Relaxed structures from a DFT study of (benzene)(1,3-cyclohexadiene)ruthenium adsorbed on Ru(0001), with a full layer of H in fcc hollows

They can include metastable forms and reference structures, such as a clean host or a free molecule. Learned potentials proposed many of the starting structures, and made any amorphous part.

A slab (C12H30Ru65), relaxed in r2SCAN+rVV10 with the first 32 atoms held:
107
Lattice="10.788 0 0 -5.394 9.3427 0 0 0 28" pbc="T T F"
Ru 0 1.557 5
Ru 2.697 1.557 5
Ru 5.394 1.557 5
Ru 8.091 1.557 5
Ru -1.349 3.893 5
Ru 1.349 3.893 5
Ru 4.045 3.893 5
Ru 6.743 3.893 5
Ru -2.697 6.229 5
Ru 0 6.229 5
Ru 2.697 6.229 5
Ru 5.394 6.229 5
Ru -4.045 8.564 5
Ru -1.349 8.564 5
Ru 1.349 8.564 5
Ru 4.045 8.564 5
Ru 1.349 0.779 7.126
Ru 4.045 0.779 7.126
Ru 6.743 0.779 7.126
Ru 9.44 0.779 7.126
Ru 0 3.114 7.126
Ru 2.697 3.114 7.126
Ru 5.394 3.114 7.126
Ru 8.091 3.114 7.126
Ru -1.349 5.45 7.126
Ru 1.349 5.45 7.126
Ru 4.045 5.45 7.126
Ru 6.743 5.45 7.126
Ru -2.697 7.786 7.126
Ru 0 7.786 7.126
Ru 2.697 7.786 7.126
Ru 5.394 7.786 7.126
Ru 0.005 1.555 9.234
Ru 2.702 1.555 9.231
Ru 5.399 1.555 9.232
Ru 8.095 1.555 9.231
Ru -1.344 3.89 9.232
Ru 1.354 3.89 9.232
Ru 4.051 3.89 9.232
Ru 6.746 3.89 9.232
Ru -2.693 6.226 9.232
Ru 0.005 6.226 9.233
Ru 2.702 6.226 9.232
Ru 5.399 6.225 9.231
Ru -4.041 8.562 9.235
Ru -1.344 8.562 9.232
Ru 1.353 8.562 9.232
Ru 4.05 8.562 9.234
Ru 1.357 0.775 11.335
Ru 4.052 0.774 11.338
Ru 6.751 0.775 11.338
Ru 9.446 0.774 11.335
Ru 0.008 3.112 11.336
Ru 2.704 3.11 11.338
Ru 5.402 3.11 11.338
Ru 8.099 3.11 11.338
Ru -1.341 5.446 11.337
Ru 1.356 5.445 11.337
Ru 4.053 5.446 11.338
Ru 6.75 5.446 11.338
Ru -2.689 7.78 11.337
Ru 0.007 7.782 11.337
Ru 2.704 7.78 11.337
Ru 5.402 7.781 11.335
H -5.384 9.339 12.348
H -1.339 2.344 12.367
H 1.359 2.342 12.368
H 4.052 2.328 12.376
H 6.756 2.328 12.377
H -2.689 4.664 12.375
H 0.01 4.665 12.376
H 2.71 4.664 12.375
H 5.404 4.67 12.377
H -4.025 6.996 12.368
H -1.338 7.001 12.376
H 1.36 7.002 12.375
H 4.043 6.995 12.368
H -2.678 9.331 12.37
H 0.011 9.34 12.374
H 2.696 9.331 12.368
H 5.375 6.876 14.937
C 1.228 0.741 15.014
C 9.56 0.756 14.991
H 8.623 1.298 15.017
C 5.381 7.957 14.954
H -3.247 8.126 15.023
H 3.221 8.153 14.979
C -4.182 8.671 14.997
C 4.164 8.686 14.973
H 2.171 1.271 15.057
C 0.004 1.455 15.07
H 0.009 2.537 15.12
Ru 5.37 9.323 16.719
H 2.969 8.843 18.145
H -3.07 8.755 18.205
C 4.037 8.833 18.349
C -4.142 8.785 18.382
C 0.68 0.736 18.586
C 10.045 0.763 18.568
H 1.262 1.65 18.628
H 9.496 1.698 18.596
H 4.149 6.713 18.58
H 6.449 6.67 18.609
C 4.542 7.604 19.076
C 6.077 7.575 19.095
H -4.334 7.546 20.126
H 4.138 7.588 20.097

A slab (C12H30Ru65), relaxed in r2SCAN+rVV10 with the first 32 atoms held:
107
Lattice="10.788 0 0 -5.394 9.3427 0 0 0 28" pbc="T T F"
Ru 0 1.557 5
Ru 2.697 1.557 5
Ru 5.394 1.557 5
Ru 8.091 1.557 5
Ru -1.349 3.893 5
Ru 1.349 3.893 5
Ru 4.045 3.893 5
Ru 6.743 3.893 5
Ru -2.697 6.229 5
Ru 0 6.229 5
Ru 2.697 6.229 5
Ru 5.394 6.229 5
Ru -4.045 8.564 5
Ru -1.349 8.564 5
Ru 1.349 8.564 5
Ru 4.045 8.564 5
Ru 1.349 0.779 7.126
Ru 4.045 0.779 7.126
Ru 6.743 0.779 7.126
Ru 9.44 0.779 7.126
Ru 0 3.114 7.126
Ru 2.697 3.114 7.126
Ru 5.394 3.114 7.126
Ru 8.091 3.114 7.126
Ru -1.349 5.45 7.126
Ru 1.349 5.45 7.126
Ru 4.045 5.45 7.126
Ru 6.743 5.45 7.126
Ru -2.697 7.786 7.126
Ru 0 7.786 7.126
Ru 2.697 7.786 7.126
Ru 5.394 7.786 7.126
Ru 0.004 1.554 9.232
Ru 2.702 1.554 9.233
Ru 5.4 1.554 9.232
Ru 8.096 1.555 9.233
Ru -1.344 3.891 9.231
Ru 1.354 3.89 9.234
Ru 4.05 3.89 9.234
Ru 6.748 3.891 9.23
Ru -2.692 6.226 9.234
Ru 0.005 6.225 9.232
Ru 2.702 6.226 9.234
Ru 5.399 6.225 9.231
Ru -4.04 8.561 9.229
Ru -1.344 8.56 9.23
Ru 1.354 8.561 9.233
Ru 4.051 8.561 9.233
Ru 1.355 0.773 11.334
Ru 4.055 0.772 11.334
Ru 6.751 0.774 11.338
Ru 9.446 0.774 11.338
Ru 0.006 3.111 11.337
Ru 2.705 3.111 11.334
Ru 5.404 3.111 11.336
Ru 8.098 3.111 11.337
Ru -1.339 5.444 11.339
Ru 1.356 5.445 11.339
Ru 4.053 5.444 11.34
Ru 6.75 5.444 11.338
Ru -2.688 7.78 11.336
Ru 0.007 7.78 11.337
Ru 2.705 7.781 11.339
Ru 5.401 7.78 11.337
H 2.708 0.006 12.364
H -1.34 2.33 12.374
H 1.333 2.312 12.354
H 4.091 2.312 12.354
H 6.754 2.331 12.375
H -2.686 4.666 12.375
H 0.014 4.663 12.377
H 2.707 4.688 12.37
H 5.399 4.66 12.379
H -4.035 6.999 12.371
H -1.34 7.001 12.376
H 1.357 7.001 12.375
H 4.06 7.002 12.377
H -5.387 9.337 12.371
H 0.01 9.336 12.374
H 2.707 9.338 12.376
H 2.827 2.711 13.976
H -4.06 8.648 14.336
H 0.385 2.852 14.569
H -1.626 9.085 14.558
C 2.564 3.03 14.982
H 3.403 5.002 15.08
C 1.169 3.048 15.294
C -3.633 8.82 15.316
H 4.535 3.712 15.436
C -2.248 9.065 15.445
C 3.505 4.038 15.6
Ru 2.087 1.447 16.367
H 5.249 8.759 16.351
C -4.47 8.897 16.456
C 0.892 3.187 16.683
C -1.671 9.322 16.718
H 4.782 0.174 16.809
H -0.116 3.105 17.073
C 3.21 4.185 17.101
H 2.969 5.227 17.351
C 2.058 3.285 17.508
H 4.091 3.924 17.691
C -3.903 9.124 17.736
C 2.882 0.011 17.857
H 1.895 3.205 18.58
H -4.539 9.187 18.609
H 3.3 0.253 18.825

A slab (C12H30Ru65), relaxed in r2SCAN+rVV10 with the first 32 atoms held:
107
Lattice="10.788 0 0 -5.394 9.3427 0 0 0 28" pbc="T T F"
Ru 0 1.557 5
Ru 2.697 1.557 5
Ru 5.394 1.557 5
Ru 8.091 1.557 5
Ru -1.349 3.893 5
Ru 1.349 3.893 5
Ru 4.045 3.893 5
Ru 6.743 3.893 5
Ru -2.697 6.229 5
Ru 0 6.229 5
Ru 2.697 6.229 5
Ru 5.394 6.229 5
Ru -4.045 8.564 5
Ru -1.349 8.564 5
Ru 1.349 8.564 5
Ru 4.045 8.564 5
Ru 1.349 0.779 7.126
Ru 4.045 0.779 7.126
Ru 6.743 0.779 7.126
Ru 9.44 0.779 7.126
Ru 0 3.114 7.126
Ru 2.697 3.114 7.126
Ru 5.394 3.114 7.126
Ru 8.091 3.114 7.126
Ru -1.349 5.45 7.126
Ru 1.349 5.45 7.126
Ru 4.045 5.45 7.126
Ru 6.743 5.45 7.126
Ru -2.697 7.786 7.126
Ru 0 7.786 7.126
Ru 2.697 7.786 7.126
Ru 5.394 7.786 7.126
Ru 0.004 1.554 9.232
Ru 2.702 1.554 9.232
Ru 5.399 1.554 9.232
Ru 8.097 1.554 9.232
Ru -1.343 3.889 9.231
Ru 1.353 3.889 9.232
Ru 4.051 3.89 9.233
Ru 6.748 3.89 9.232
Ru -2.692 6.226 9.234
Ru 0.005 6.226 9.234
Ru 2.702 6.226 9.232
Ru 5.399 6.226 9.231
Ru -4.041 8.561 9.231
Ru -1.343 8.562 9.234
Ru 1.354 8.561 9.231
Ru 4.05 8.562 9.232
Ru 1.357 0.773 11.338
Ru 4.054 0.775 11.338
Ru 6.75 0.774 11.338
Ru 9.447 0.774 11.338
Ru 0.007 3.109 11.338
Ru 2.705 3.11 11.337
Ru 5.402 3.109 11.337
Ru 8.099 3.109 11.338
Ru -1.341 5.445 11.335
Ru 1.357 5.444 11.336
Ru 4.053 5.446 11.337
Ru 6.749 5.444 11.337
Ru -2.69 7.781 11.336
Ru 0.009 7.781 11.335
Ru 2.704 7.781 11.338
Ru 5.403 7.781 11.338
H -1.338 7.004 12.349
H 2.707 0.005 12.37
H 5.404 0.005 12.37
H -1.338 2.334 12.376
H 1.356 2.328 12.375
H 4.056 2.329 12.376
H 6.756 2.328 12.375
H 0.022 4.658 12.365
H 2.707 4.665 12.376
H 5.405 4.666 12.375
H 8.088 4.657 12.366
H 1.367 6.994 12.368
H 4.056 7.004 12.374
H 6.744 6.995 12.37
H -5.381 9.334 12.377
H 2.704 9.334 12.376
H -1.351 4.433 14.893
C -1.328 5.513 14.933
H 0.836 5.648 14.975
H 7.304 5.74 14.994
C -0.092 6.207 14.974
C -2.533 6.26 14.985
C -0.054 7.619 15.02
C -2.509 7.671 15.034
H 0.897 8.134 15.061
H -3.438 8.227 15.086
C -1.266 8.35 15.108
H 4.151 0.088 15.18
Ru -1.29 6.839 16.727
H 1.076 6.208 18.157
H 7.115 6.35 18.183
C 0.007 6.246 18.354
C -2.601 6.324 18.368
H -0.206 4.129 18.545
H 8.282 4.197 18.539
C -0.546 7.541 18.599
C -1.969 7.583 18.608
H 0.047 8.447 18.653
H -2.507 8.523 18.669
C -0.563 5.028 19.052
C -2.098 5.07 19.054
H -2.489 5.031 20.08
H -0.173 4.978 20.077

A slab (C12H30Ru65), relaxed in r2SCAN+rVV10 with the first 32 atoms held:
107
Lattice="10.788 0 0 -5.394 9.3427 0 0 0 28" pbc="T T F"
Ru 0 1.557 5
Ru 2.697 1.557 5
Ru 5.394 1.557 5
Ru 8.091 1.557 5
Ru -1.349 3.893 5
Ru 1.349 3.893 5
Ru 4.045 3.893 5
Ru 6.743 3.893 5
Ru -2.697 6.229 5
Ru 0 6.229 5
Ru 2.697 6.229 5
Ru 5.394 6.229 5
Ru -4.045 8.564 5
Ru -1.349 8.564 5
Ru 1.349 8.564 5
Ru 4.045 8.564 5
Ru 1.349 0.779 7.126
Ru 4.045 0.779 7.126
Ru 6.743 0.779 7.126
Ru 9.44 0.779 7.126
Ru 0 3.114 7.126
Ru 2.697 3.114 7.126
Ru 5.394 3.114 7.126
Ru 8.091 3.114 7.126
Ru -1.349 5.45 7.126
Ru 1.349 5.45 7.126
Ru 4.045 5.45 7.126
Ru 6.743 5.45 7.126
Ru -2.697 7.786 7.126
Ru 0 7.786 7.126
Ru 2.697 7.786 7.126
Ru 5.394 7.786 7.126
Ru 0.006 1.554 9.231
Ru 2.701 1.554 9.231
Ru 5.399 1.554 9.232
Ru 8.096 1.555 9.233
Ru -1.344 3.89 9.234
Ru 1.353 3.89 9.234
Ru 4.051 3.889 9.233
Ru 6.748 3.89 9.233
Ru -2.692 6.226 9.232
Ru 0.005 6.226 9.232
Ru 2.702 6.226 9.232
Ru 5.399 6.226 9.23
Ru -4.04 8.561 9.235
Ru -1.344 8.561 9.231
Ru 1.354 8.562 9.232
Ru 4.052 8.561 9.23
Ru 1.357 0.776 11.338
Ru 4.051 0.776 11.336
Ru 6.749 0.777 11.336
Ru 9.449 0.776 11.336
Ru 0.008 3.109 11.34
Ru 2.705 3.106 11.336
Ru 5.402 3.109 11.338
Ru 8.099 3.109 11.339
Ru -1.34 5.446 11.339
Ru 1.355 5.445 11.333
Ru 4.055 5.447 11.335
Ru 6.75 5.446 11.337
Ru -2.688 7.781 11.339
Ru 0.006 7.781 11.336
Ru 2.707 7.78 11.334
Ru 5.401 7.779 11.339
H 2.724 4.653 12.35
H -1.337 2.327 12.377
H 1.36 2.337 12.38
H 4.056 2.331 12.376
H 6.752 2.328 12.378
H -2.687 4.667 12.374
H -0.009 4.652 12.368
H 5.406 4.664 12.373
H -4.037 7.003 12.376
H -1.331 7 12.38
H 1.36 7.034 12.357
H 4.049 6.997 12.378
H -5.382 9.335 12.373
H -2.687 9.337 12.374
H 0.007 9.337 12.37
H 2.707 9.34 12.362
H 1.416 5.683 14.023
H 3.857 8.705 14.436
H 3.825 5.107 14.486
H 1.374 8.783 14.459
C 1.674 5.316 15.014
H 0.51 3.521 15.162
C 3.057 5.046 15.251
C 3.325 8.628 15.376
C 1.914 8.677 15.392
H -0.36 4.986 15.575
C 0.605 4.484 15.685
Ru 2.509 6.775 16.373
C 3.381 4.845 16.623
H 5.109 8.292 16.565
C 4.031 8.384 16.579
H 0.114 8.594 16.616
C 1.195 8.56 16.614
H 4.408 4.741 16.955
C 0.948 4.277 17.168
H 1.008 3.207 17.409
C 2.263 4.949 17.511
H 0.161 4.69 17.803
C 3.325 8.273 17.804
C 1.91 8.357 17.815
H 2.496 4.989 18.573
H 3.86 8.072 18.723
H 1.372 8.217 18.744

A slab (C12H30Ru65), relaxed in rev-vdW-DF2 with the first 32 atoms held:
107
Lattice="10.8452 0 0 -5.4226 9.3922 0 0 0 28.1484" pbc="T T F"
Ru 0 1.565 5.027
Ru 2.711 1.565 5.027
Ru 5.423 1.565 5.027
Ru 8.134 1.565 5.027
Ru -1.356 3.914 5.027
Ru 1.356 3.914 5.027
Ru 4.066 3.914 5.027
Ru 6.779 3.914 5.027
Ru -2.711 6.262 5.027
Ru 0 6.262 5.027
Ru 2.711 6.262 5.027
Ru 5.423 6.262 5.027
Ru -4.066 8.609 5.027
Ru -1.356 8.609 5.027
Ru 1.356 8.609 5.027
Ru 4.066 8.609 5.027
Ru 1.356 0.783 7.164
Ru 4.066 0.783 7.164
Ru 6.779 0.783 7.164
Ru 9.49 0.783 7.164
Ru 0 3.131 7.164
Ru 2.711 3.131 7.164
Ru 5.423 3.131 7.164
Ru 8.134 3.131 7.164
Ru -1.356 5.479 7.164
Ru 1.356 5.479 7.164
Ru 4.066 5.479 7.164
Ru 6.779 5.479 7.164
Ru -2.711 7.827 7.164
Ru 0 7.827 7.164
Ru 2.711 7.827 7.164
Ru 5.423 7.827 7.164
Ru 0.005 1.563 9.281
Ru 2.717 1.563 9.28
Ru 5.428 1.563 9.281
Ru 8.139 1.562 9.28
Ru -1.351 3.91 9.28
Ru 1.361 3.91 9.28
Ru 4.073 3.91 9.28
Ru 6.783 3.91 9.28
Ru -2.706 6.258 9.28
Ru 0.005 6.258 9.281
Ru 2.717 6.258 9.281
Ru 5.428 6.258 9.279
Ru -4.062 8.607 9.282
Ru -1.35 8.607 9.28
Ru 1.361 8.607 9.28
Ru 4.072 8.607 9.281
Ru 1.364 0.778 11.393
Ru 4.073 0.778 11.397
Ru 6.787 0.779 11.397
Ru 9.496 0.778 11.394
Ru 0.008 3.127 11.395
Ru 2.718 3.126 11.397
Ru 5.43 3.126 11.397
Ru 8.142 3.126 11.397
Ru -1.348 5.475 11.396
Ru 1.363 5.474 11.396
Ru 4.074 5.474 11.397
Ru 6.785 5.475 11.396
Ru -2.703 7.822 11.395
Ru 0.007 7.823 11.396
Ru 2.718 7.822 11.396
Ru 5.43 7.823 11.393
H 4.074 2.341 12.443
H 6.79 2.341 12.444
H -1.345 2.35 12.438
H 1.365 2.35 12.438
H -2.703 4.689 12.442
H 0.01 4.689 12.443
H 2.723 4.689 12.443
H 5.433 4.694 12.444
H -4.049 7.034 12.435
H -1.347 7.039 12.443
H 1.366 7.039 12.443
H 4.068 7.034 12.436
H -5.412 9.388 12.423
H -2.696 9.382 12.437
H 0.01 9.389 12.442
H 2.716 9.382 12.439
C 1.387 0.581 15.137
C 9.774 0.742 15.138
H 5.369 6.828 15.052
C 5.439 7.916 15.075
H -3.226 7.954 15.131
H 3.284 8.238 15.12
C -4.135 8.559 15.115
C 4.265 8.718 15.109
H 2.367 1.06 15.174
H 8.864 1.343 15.177
C 0.204 1.368 15.202
H 0.274 2.457 15.256
Ru -5.32 9.272 16.853
H -3 8.496 18.31
H 3.096 8.947 18.297
C -4.072 8.608 18.503
C 4.17 8.855 18.495
C 0.881 0.551 18.732
C 10.304 0.686 18.729
H 6.419 6.501 18.702
H 4.118 6.72 18.697
H 1.538 1.423 18.787
H 9.823 1.665 18.782
C 6.119 7.432 19.207
C 4.586 7.578 19.203
H 6.504 7.36 20.241
H 4.188 7.58 20.235

A slab (C12H30Ru65), relaxed in vdW-DF2 with the first 32 atoms held:
107
Lattice="11.1785 0 0 -5.5893 9.6809 0 0 0 29.0136" pbc="T T F"
Ru 0 1.613 5.181
Ru 2.795 1.613 5.181
Ru 5.589 1.613 5.181
Ru 8.384 1.613 5.181
Ru -1.398 4.034 5.181
Ru 1.398 4.034 5.181
Ru 4.191 4.034 5.181
Ru 6.987 4.034 5.181
Ru -2.795 6.455 5.181
Ru 0 6.455 5.181
Ru 2.795 6.455 5.181
Ru 5.589 6.455 5.181
Ru -4.191 8.874 5.181
Ru -1.398 8.874 5.181
Ru 1.398 8.874 5.181
Ru 4.191 8.874 5.181
Ru 1.398 0.807 7.384
Ru 4.191 0.807 7.384
Ru 6.987 0.807 7.384
Ru 9.782 0.807 7.384
Ru 0 3.227 7.384
Ru 2.795 3.227 7.384
Ru 5.589 3.227 7.384
Ru 8.384 3.227 7.384
Ru -1.398 5.647 7.384
Ru 1.398 5.647 7.384
Ru 4.191 5.647 7.384
Ru 6.987 5.647 7.384
Ru -2.795 8.068 7.384
Ru 0 8.068 7.384
Ru 2.795 8.068 7.384
Ru 5.589 8.068 7.384
Ru 0.006 1.611 9.565
Ru 2.801 1.611 9.565
Ru 5.595 1.611 9.567
Ru 8.388 1.611 9.564
Ru -1.392 4.031 9.566
Ru 1.403 4.031 9.566
Ru 4.198 4.031 9.566
Ru 6.991 4.031 9.566
Ru 5.595 6.45 9.564
Ru -2.789 6.451 9.566
Ru 0.006 6.451 9.567
Ru 2.8 6.451 9.566
Ru -4.186 8.871 9.566
Ru -1.392 8.872 9.566
Ru 1.403 8.872 9.566
Ru 4.197 8.871 9.566
Ru 1.406 0.805 11.74
Ru 4.197 0.804 11.748
Ru 6.995 0.803 11.748
Ru 9.786 0.804 11.74
Ru 0.007 3.225 11.745
Ru 2.801 3.223 11.748
Ru 5.596 3.224 11.748
Ru 8.391 3.223 11.748
Ru -1.391 5.644 11.748
Ru 1.404 5.644 11.748
Ru 4.199 5.644 11.749
Ru 6.992 5.644 11.748
Ru -2.787 8.064 11.747
Ru 0.007 8.064 11.748
Ru 2.801 8.064 11.747
Ru 5.596 8.063 11.742
H -5.583 9.678 12.747
H 5.596 -0.001 12.772
H -1.391 2.423 12.765
H 1.404 2.422 12.767
H 4.196 2.416 12.774
H 6.997 2.415 12.774
H -2.79 4.836 12.772
H 0.007 4.835 12.774
H 2.804 4.836 12.772
H 5.596 4.84 12.774
H -4.181 7.257 12.77
H -1.392 7.258 12.773
H 1.406 7.258 12.773
H 4.194 7.257 12.77
H -2.786 9.674 12.77
H 2.798 9.674 12.769
H 6.437 7.509 15.614
C 6.045 8.516 15.639
C 9.714 0.388 15.674
H 8.644 0.55 15.686
C 0.829 1.281 15.664
C -0.575 1.498 15.692
H 1.51 2.122 15.665
H -0.968 2.506 15.698
H 3.961 7.902 15.668
C 4.642 8.744 15.666
H -3.18 9.473 15.675
C -4.25 9.635 15.669
Ru -0.041 0.127 17.516
H 2.413 0.268 19.055
H 3.363 8.716 19.077
C 1.376 0.003 19.238
C 4.397 9.001 19.25
C 10.249 0.719 19.428
C 0.455 1.087 19.422
H 0.759 2.126 19.444
H 9.469 1.47 19.456
H 5.108 6.984 19.495
H -3.83 7.58 19.476
C 5.248 7.956 19.974
C -4.426 8.355 19.964
H 4.889 7.846 21.007
H -4.045 8.435 20.992
